Relaxed structures: P212121 BaSiO3(001) on P-4m2 AlInAs2(100) [zincblende (110)]

4 cells of BaSiO3(001) on 4 of AlInAs2(100), with [110] along [011]; the film is strained by +0.7% and −4.8% in the plane and +2.2% along its normal. The learned potential PET-MAD placed the film on the substrate, for up to three pairs of terminations. DFT then relaxed up to 6 Å on each side of the interface, with the rest of the substrate held and the rest of the film rigid, and the same atoms of each slab alone.

The interface (24 Al, 48 As, 24 Ba, 24 In, 72 O and 24 Si atoms), relaxed in r2SCAN+rVV10:
216
Lattice="4.1398 5.8982 0 -12.4194 5.8982 0 0 0 56" pbc="T T F"
As -6.212 4.077 6.861
As -2.072 4.077 6.861
As 2.068 4.077 6.861
As -6.212 9.975 6.861
In -8.281 5.458 7.516
In -4.142 5.458 7.516
In -0.002 5.458 7.516
In -8.281 11.357 7.516
Al -2.068 2.947 9.043
Al -10.348 8.846 9.043
Al -6.208 8.846 9.043
Al -2.068 8.846 9.043
As 0.001 1.599 9.107
As -8.278 7.498 9.107
As -4.139 7.498 9.107
As 0.001 7.498 9.107
As -6.206 4.267 11.165
As -2.066 4.267 11.165
As 2.074 4.267 11.165
In -8.275 5.884 11.203
In -4.136 5.884 11.203
In 0.004 5.884 11.203
As -6.206 10.165 11.165
In -8.275 11.782 11.203
As 0 1.601 13.248
Al -6.21 2.949 13.248
Al -2.07 2.949 13.248
Al 2.07 2.949 13.248
As -8.28 7.499 13.248
As -4.14 7.499 13.248
As 0 7.499 13.248
Al -6.21 8.847 13.248
In 0 0 15.318
As -6.21 4.297 15.318
As -2.07 4.297 15.318
As 2.07 4.297 15.318
In -8.28 5.898 15.318
In -4.14 5.898 15.318
In 0 5.898 15.318
As -6.21 10.195 15.318
As 0 1.601 17.388
Al -6.21 2.949 17.388
Al -2.07 2.949 17.388
Al 2.07 2.949 17.388
As -8.28 7.499 17.388
As -4.14 7.499 17.388
As 0 7.499 17.388
Al -6.21 8.847 17.388
In 0 0 19.458
As -6.21 4.297 19.458
As -2.07 4.297 19.458
As 2.07 4.297 19.458
In -8.28 5.898 19.458
In -4.14 5.898 19.458
In 0 5.898 19.458
As -6.21 10.195 19.458
As 0 1.601 21.528
Al -6.21 2.949 21.528
Al -2.07 2.949 21.528
Al 2.07 2.949 21.528
As -8.28 7.499 21.528
As -4.14 7.499 21.528
As 0 7.499 21.528
Al -6.21 8.847 21.528
In 0 0 23.598
As -6.21 4.297 23.598
As -2.07 4.297 23.598
As 2.07 4.297 23.598
In -8.28 5.898 23.598
In -4.14 5.898 23.598
In 0 5.898 23.598
As -6.21 10.195 23.598
As 0.002 1.644 25.643
Al -6.196 8.842 25.613
Al -2.068 8.798 25.593
Al -2.093 2.944 25.705
Al 2.081 3.001 25.742
As -0.005 7.434 25.706
As -8.279 7.513 25.683
As -4.139 7.456 25.683
As -6.248 4.358 27.58
As -6.253 10.351 27.557
In -4.08 5.804 27.742
In -0.072 0.131 27.763
In -0.027 5.772 27.765
In -8.294 5.983 27.826
As -2.084 4.146 27.896
As 2.121 4.279 27.912
Al -2.171 8.398 29.085
Al -6.235 8.509 29.07
As -4.218 7.404 29.847
As 0.075 1.546 29.907
Al -2.132 2.583 29.949
As -0.183 7.327 29.878
Al -10.198 8.758 30.041
As -8.137 7.369 30.052
O -2.31 3.007 31.681
O 2.277 3.454 31.751
Ba -0.068 5.237 32.422
Ba -4.984 3.861 32.501
O -9.19 4.591 32.473
Ba -11.236 6.294 32.628
Ba -5.957 7.974 32.67
O -3.935 6.201 32.788
Si -9.377 9.728 33.149
Si -1.785 2.711 33.198
O -7.793 9.732 33.169
O -0.225 2.51 33.318
O -1.402 7.207 33.324
O -6.683 5.463 33.358
Si -8.257 5.306 33.525
O 2.579 5.393 33.463
Si -2.925 6.953 33.73
O -8.767 6.886 33.756
O -2.144 4.157 33.912
O -2.637 1.641 34.113
O -3.527 8.453 34.102
O -9.918 8.974 34.52
Si 1.922 6.07 34.846
O -4.502 4.077 35.127
O -8.557 4.732 35.084
Si -9.413 7.502 35.148
O 0.516 5.375 35.153
Si -2.987 4.565 35.277
O -2.933 6.218 35.258
O -10.754 6.724 35.526
Si -4.043 9.08 35.538
O -5.398 8.373 36.005
Ba 0.04 2.872 36.058
O 2.894 6.214 36.103
Ba -0.754 7.609 36.094
Ba -7.31 10.215 36.149
Ba -6.188 5.891 36.157
O -8.378 7.713 36.349
O -2.252 3.982 36.56
O -2.883 9.152 36.638
O 0.987 3.077 38.566
O -5.222 6.026 38.566
O -0.048 7.5 38.566
O -6.257 10.449 38.566
Ba -3.081 4.233 38.895
Ba 2.093 5.708 38.895
Ba -9.291 7.182 38.895
Ba -4.116 8.657 38.895
O -1.449 2.381 39.582
O -7.659 5.33 39.582
O -2.484 6.805 39.582
O -8.694 9.754 39.582
Si 0.124 2.516 39.786
Si -6.085 5.465 39.786
Si -0.911 6.94 39.786
Si -7.12 9.889 39.786
O 0.592 0.962 40.166
O -5.618 3.911 40.166
O -0.443 5.386 40.166
O -6.652 8.335 40.166
O 0.477 3.274 41.23
O -5.732 6.223 41.23
O -0.558 7.698 41.23
O -6.768 10.647 41.23
Si -4.996 3.392 41.622
Si 0.179 4.867 41.622
Si -11.206 6.341 41.622
Si -6.031 7.816 41.622
O -3.6 4.123 41.864
O 1.575 5.598 41.864
O -9.81 7.073 41.864
O -4.635 8.547 41.864
Ba -1.897 2.16 42.501
Ba -8.106 5.109 42.501
Ba -2.931 6.583 42.501
Ba -9.141 9.533 42.501
O 0.191 0.431 42.846
O -6.019 3.38 42.846
O -0.844 4.855 42.846
O -7.054 7.804 42.846
O -2.86 2.01 44.918
O 2.315 3.484 44.918
O -9.07 4.959 44.918
O -3.895 6.434 44.918
Ba -5.04 3.784 45.266
Ba 0.135 5.258 45.266
Ba -11.25 6.733 45.266
Ba -6.075 8.207 45.266
O -0.444 2.677 46.044
O -6.654 5.627 46.044
O -1.479 7.101 46.044
O -7.689 10.05 46.044
Si -2.037 2.563 46.167
Si -8.246 5.512 46.167
Si -3.072 6.987 46.167
Si -9.281 9.936 46.167
O -2.531 4.117 46.497
O 2.644 5.591 46.497
O -8.741 7.066 46.497
O -3.566 8.54 46.497
O -2.417 1.805 47.599
O -8.627 4.754 47.599
O -3.452 6.229 47.599
O -9.662 9.178 47.599
Si -3.114 4.631 47.993
Si 2.061 6.106 47.993
Si -9.323 7.58 47.993
Si -4.148 9.055 47.993
O -4.53 3.924 48.206
O 0.645 5.399 48.206
O -10.739 6.873 48.206
O -5.565 8.348 48.206
Ba -0.038 2.925 48.818
Ba -6.248 5.874 48.818
Ba -1.073 7.348 48.818
Ba -7.283 10.297 48.818
O -2.021 4.627 49.135
O 3.154 6.102 49.135
O -8.23 7.576 49.135
O -3.055 9.051 49.135

The strained slab of P212121 BaSiO3(001) alone (24 Ba, 72 O and 24 Si atoms), relaxed in r2SCAN+rVV10:
120
Lattice="4.1398 5.8982 0 -12.4194 5.8982 0 0 0 30.24" pbc="T T F"
O -2.929 1.995 6.675
O 2.247 3.47 6.675
O -9.137 4.945 6.674
O -3.963 6.419 6.674
Ba -4.977 3.797 7.011
Ba 0.199 5.273 7.009
Ba -11.186 6.747 7.01
Ba -6.011 8.222 7.009
O -0.419 2.672 7.658
O -6.628 5.62 7.659
O -1.454 7.094 7.66
O -7.663 10.044 7.659
Si -2.002 2.551 7.831
Si -8.211 5.501 7.831
Si -3.037 6.975 7.831
Si -9.246 9.925 7.831
O -2.448 4.129 8.212
O 2.728 5.605 8.212
O -8.656 7.079 8.211
O -3.482 8.553 8.211
O -2.325 1.827 9.314
O -8.536 4.776 9.313
O -3.363 6.25 9.313
O -9.57 9.2 9.313
Si -3.105 4.642 9.654
Si 2.071 6.118 9.654
Si -9.313 7.592 9.654
Si -4.139 9.066 9.653
O -4.538 3.939 9.794
O 0.637 5.415 9.792
O -10.748 6.89 9.792
O -5.574 8.364 9.791
Ba 0.002 2.947 10.546
Ba -6.208 5.895 10.546
Ba -1.034 7.369 10.547
Ba -7.243 10.319 10.546
O -2.117 4.579 10.906
O 3.058 6.053 10.906
O -8.327 7.527 10.906
O -3.153 9.001 10.906
O 0.992 3.078 12.986
O -5.217 6.027 12.986
O -0.043 7.502 12.986
O -6.252 10.451 12.986
Ba -3.076 4.235 13.315
Ba 2.099 5.709 13.315
Ba -9.286 7.184 13.315
Ba -4.111 8.658 13.315
O -1.444 2.383 14.002
O -7.654 5.332 14.002
O -2.479 6.806 14.002
O -8.689 9.755 14.002
Si 0.13 2.518 14.206
Si -6.08 5.467 14.206
Si -0.905 6.942 14.206
Si -7.115 9.891 14.206
O 0.597 0.964 14.586
O -5.612 3.913 14.586
O -0.438 5.388 14.586
O -6.647 8.337 14.586
O 0.482 3.276 15.65
O -5.727 6.225 15.65
O -0.553 7.699 15.65
O -6.762 10.649 15.65
Si -4.991 3.394 16.042
Si 0.184 4.868 16.042
Si -11.2 6.343 16.042
Si -6.026 7.817 16.042
O -3.595 4.125 16.285
O 1.58 5.6 16.285
O -9.805 7.074 16.285
O -4.63 8.549 16.285
Ba -1.891 2.162 16.921
Ba -8.101 5.111 16.921
Ba -2.926 6.585 16.921
Ba -9.136 9.534 16.921
O 0.196 0.433 17.266
O -6.014 3.382 17.266
O -0.839 4.856 17.266
O -7.049 7.806 17.266
O -2.855 2.012 19.338
O 2.32 3.486 19.338
O -9.065 4.961 19.338
O -3.89 6.435 19.338
Ba -5.035 3.785 19.686
Ba 0.14 5.26 19.686
Ba -11.245 6.734 19.686
Ba -6.07 8.209 19.686
O -0.439 2.679 20.464
O -6.649 5.628 20.464
O -1.474 7.103 20.464
O -7.684 10.052 20.464
Si -2.031 2.565 20.587
Si -8.241 5.514 20.587
Si -3.066 6.989 20.587
Si -9.276 9.938 20.587
O -2.526 4.118 20.917
O 2.649 5.593 20.917
O -8.736 7.067 20.917
O -3.561 8.542 20.917
O -2.412 1.807 22.019
O -8.622 4.756 22.019
O -3.447 6.23 22.019
O -9.656 9.179 22.019
Si -3.108 4.633 22.413
Si 2.067 6.107 22.413
Si -9.318 7.582 22.413
Si -4.143 9.056 22.413
O -4.525 3.926 22.626
O 0.65 5.401 22.626
O -10.734 6.875 22.626
O -5.559 8.35 22.626
Ba -0.033 2.926 23.238
Ba -6.243 5.876 23.238
Ba -1.068 7.35 23.238
Ba -7.277 10.299 23.238
O -2.015 4.629 23.555
O 3.159 6.104 23.555
O -8.225 7.578 23.555
O -3.05 9.053 23.555

The interface (24 Al, 48 As, 24 Ba, 24 In, 72 O and 24 Si atoms), relaxed in r2SCAN+rVV10:
216
Lattice="4.1398 5.8982 0 -12.4194 5.8982 0 0 0 56" pbc="T T F"
As -0.004 1.471 6.748
As -8.284 7.369 6.748
As -4.144 7.369 6.748
As -0.004 7.369 6.748
Al -2.074 2.555 7.491
Al -10.353 8.454 7.491
Al -6.213 8.454 7.491
Al -2.074 8.454 7.491
In 0.002 0.035 8.979
In -8.278 5.933 8.979
In -4.138 5.933 8.979
In 0.002 5.933 8.979
As -6.209 4.321 9.158
As -2.07 4.321 9.158
As 2.07 4.321 9.158
As -6.209 10.22 9.158
As 0 1.577 11.145
As -8.28 7.475 11.145
As -4.14 7.475 11.145
As 0 7.475 11.145
Al -2.07 2.933 11.2
Al -10.35 8.831 11.2
Al -6.21 8.831 11.2
Al -2.07 8.831 11.2
In 0 0 13.243
As -6.21 4.297 13.243
As -2.07 4.297 13.243
As 2.07 4.297 13.243
In -8.28 5.898 13.243
In -4.14 5.898 13.243
In 0 5.898 13.243
As -6.21 10.195 13.243
As 0 1.601 15.313
Al -6.21 2.949 15.313
Al -2.07 2.949 15.313
Al 2.07 2.949 15.313
As -8.28 7.499 15.313
As -4.14 7.499 15.313
As 0 7.499 15.313
Al -6.21 8.847 15.313
In 0 0 17.383
As -6.21 4.297 17.383
As -2.07 4.297 17.383
As 2.07 4.297 17.383
In -8.28 5.898 17.383
In -4.14 5.898 17.383
In 0 5.898 17.383
As -6.21 10.195 17.383
As 0 1.601 19.453
Al -6.21 2.949 19.453
Al -2.07 2.949 19.453
Al 2.07 2.949 19.453
As -8.28 7.499 19.453
As -4.14 7.499 19.453
As 0 7.499 19.453
Al -6.21 8.847 19.453
In 0 0 21.523
As -6.21 4.297 21.523
As -2.07 4.297 21.523
As 2.07 4.297 21.523
In -8.28 5.898 21.523
In -4.14 5.898 21.523
In 0 5.898 21.523
As -6.21 10.195 21.523
As 0 1.601 23.593
Al -6.21 2.949 23.593
Al -2.07 2.949 23.593
Al 2.07 2.949 23.593
As -8.28 7.499 23.593
As -4.14 7.499 23.593
As 0 7.499 23.593
Al -6.21 8.847 23.593
As 2.072 4.356 25.613
In -8.266 5.893 25.621
In -4.135 5.861 25.616
In 0.01 0.071 25.747
As -2.072 4.25 25.668
As -6.21 4.261 25.653
In -0.029 5.916 25.715
As -6.221 10.218 25.666
As -8.293 7.63 27.629
Al -2.119 2.886 27.741
Al 2.061 3.097 27.713
As -4.172 7.528 27.676
Al -2.043 8.786 27.715
Al -6.211 8.936 27.788
As 0.042 1.657 27.872
As -0.023 7.374 27.907
In -8.335 5.561 29.091
In -4.269 5.476 29.201
As -6.33 4.118 29.812
As -2.221 4.1 29.825
As 2.224 4.232 29.832
In -0.022 5.455 29.851
In -12.211 5.842 29.897
As -6.116 10.021 29.993
O 0.377 0.593 32.017
O -0.341 5.55 32.019
O -6.865 7.69 32.539
Ba -1.802 2.351 32.634
Ba -2.656 6.947 32.609
O -5.712 3.433 32.748
Ba -8.937 9.425 32.72
Ba -7.788 5.183 32.778
Si -11.2 6.907 33.333
O -9.612 6.936 33.288
O -3.169 4.358 33.403
O 2.028 5.595 33.382
Si 0.445 5.668 33.415
O -4.365 8.582 33.432
Si -5.939 8.4 33.604
O 0.778 2.584 33.709
Si -4.715 4.139 33.742
O -6.465 9.971 33.861
O 0.097 7.199 33.973
O -5.274 5.664 34.103
O -0.169 4.733 34.637
O -11.685 6.165 34.744
Si 0.145 3.167 35.148
O -6.226 7.788 35.149
O -4.813 3.407 35.26
O -2.194 7.122 35.278
Si -7.103 10.541 35.282
O -1.289 2.498 35.38
Si -0.686 7.654 35.367
Si -5.888 6.212 35.54
O -8.467 9.767 35.59
O -7.275 5.474 35.834
Ba -2.636 4.716 36.219
Ba 2.317 5.889 36.207
Ba -9.145 7.338 36.257
Ba -3.901 8.914 36.279
O 1.126 3.182 36.407
O -6.07 10.678 36.494
O -4.802 6.237 36.714
O 0.114 7.204 36.664
O -1.867 4.606 38.682
O 3.308 6.08 38.682
O -8.077 7.555 38.682
O -2.902 9.029 38.682
Ba 0.274 2.813 39.011
Ba -5.936 5.762 39.011
Ba -0.761 7.237 39.011
Ba -6.971 10.186 39.011
O -4.304 3.91 39.698
O 0.871 5.385 39.698
O -10.513 6.859 39.698
O -5.339 8.334 39.698
Si -2.73 4.045 39.902
Si 2.445 5.52 39.902
Si -8.94 6.994 39.902
Si -3.765 8.469 39.902
O -2.262 2.491 40.282
O -8.472 5.44 40.282
O -3.297 6.915 40.282
O -9.507 9.864 40.282
O -2.377 4.803 41.346
O 2.798 6.278 41.346
O -8.587 7.752 41.346
O -3.412 9.227 41.346
Si -1.64 1.972 41.738
Si -7.85 4.921 41.738
Si -2.676 6.396 41.738
Si -8.885 9.345 41.738
O -0.245 2.703 41.981
O -6.454 5.652 41.981
O -1.28 7.127 41.981
O -7.489 10.076 41.981
Ba -4.751 3.689 42.617
Ba 0.424 5.163 42.617
Ba -10.96 6.638 42.617
Ba -5.786 8.112 42.617
O -2.663 1.96 42.962
O -8.873 4.909 42.962
O -3.698 6.384 42.962
O -9.908 9.333 42.962
O -5.714 3.539 45.034
O -0.54 5.013 45.034
O -11.924 6.488 45.034
O -6.749 7.963 45.034
Ba -1.685 2.363 45.382
Ba -7.894 5.312 45.382
Ba -2.72 6.787 45.382
Ba -8.929 9.736 45.382
O -3.299 4.206 46.16
O 1.876 5.681 46.16
O -9.508 7.155 46.16
O -4.334 8.63 46.16
Si -4.891 4.092 46.283
Si 0.284 5.567 46.283
Si -11.101 7.041 46.283
Si -5.926 8.516 46.283
O 0.824 2.697 46.613
O -5.385 5.646 46.613
O -0.211 7.12 46.613
O -6.42 10.069 46.613
O -5.271 3.334 47.715
O -0.097 4.808 47.715
O -11.481 6.283 47.715
O -6.306 7.758 47.715
Si 0.242 3.211 48.109
Si -5.968 6.16 48.109
Si -0.793 7.635 48.109
Si -7.003 10.584 48.109
O -1.174 2.504 48.322
O -7.384 5.453 48.322
O -2.209 6.928 48.322
O -8.419 9.877 48.322
Ba -2.892 4.454 48.934
Ba 2.282 5.928 48.934
Ba -9.102 7.403 48.934
Ba -3.927 8.877 48.934
O 1.335 3.207 49.251
O -4.875 6.156 49.251
O 0.3 7.631 49.251
O -5.91 10.58 49.251
